Relaxed surfaces of BaTe (Fm-3m)

Miller indices refer to the conventional cell with roughly a = 7.0 Å. A slab's termination, or an adsorbate's site, needn't be the most stable one. Unless it was free, the lattice is the bulk crystal's, which may come from another functional.

A (100) slab (4 Ba and 4 Te atoms), relaxed in r2SCAN+rVV10:
8
Lattice="4.961 0 0 0 4.961 0 0 0 26.3238" pbc="T T F"
Te 0 0 7.889
Ba 2.48 2.48 7.976
Ba 0 0 11.39
Te 2.48 2.48 11.418
Te 0 0 14.906
Ba 2.48 2.48 14.934
Ba 0 0 18.348
Te 2.48 2.48 18.434
